Relaxed structures: Zr6NO

In Zr6NO, one O atom in 4 was replaced by C or S. All runs used one cell of 32 atoms, in which the atoms and the lattice relaxed.

Zr6NO (R32), relaxed in r2SCAN:
{"group": "R32", "cell": {"a": 5.656, "c": 31.413}, "sites": [["N", "6c", 0, 0, 0.2087], ["O", "6c", 0, 0, 0.3746], ["Zr", "9d", 0, 0.3415, 0], ["Zr", "9e", 0, 0.3487, 0.5], ["Zr", "18f", 0.0031, 0.6561, 0.9164]]}

Zr6NO (R32), relaxed in PBEsol:
{"group": "R32", "cell": {"a": 5.595, "c": 31.093}, "sites": [["N", "6c", 0, 0, 0.2087], ["O", "6c", 0, 0, 0.3746], ["Zr", "9d", 0, 0.3407, 0], ["Zr", "9e", 0, 0.3478, 0.5], ["Zr", "18f", 0.0026, 0.6567, 0.9164]]}

Zr6NO (R32), relaxed in r2SCAN+D3(BJ)-ATM:
{"group": "R32", "cell": {"a": 5.639, "c": 31.308}, "sites": [["N", "6c", 0, 0, 0.2087], ["O", "6c", 0, 0, 0.3746], ["Zr", "9d", 0, 0.3409, 0], ["Zr", "9e", 0, 0.348, 0.5], ["Zr", "18f", 0.003, 0.6566, 0.9164]]}
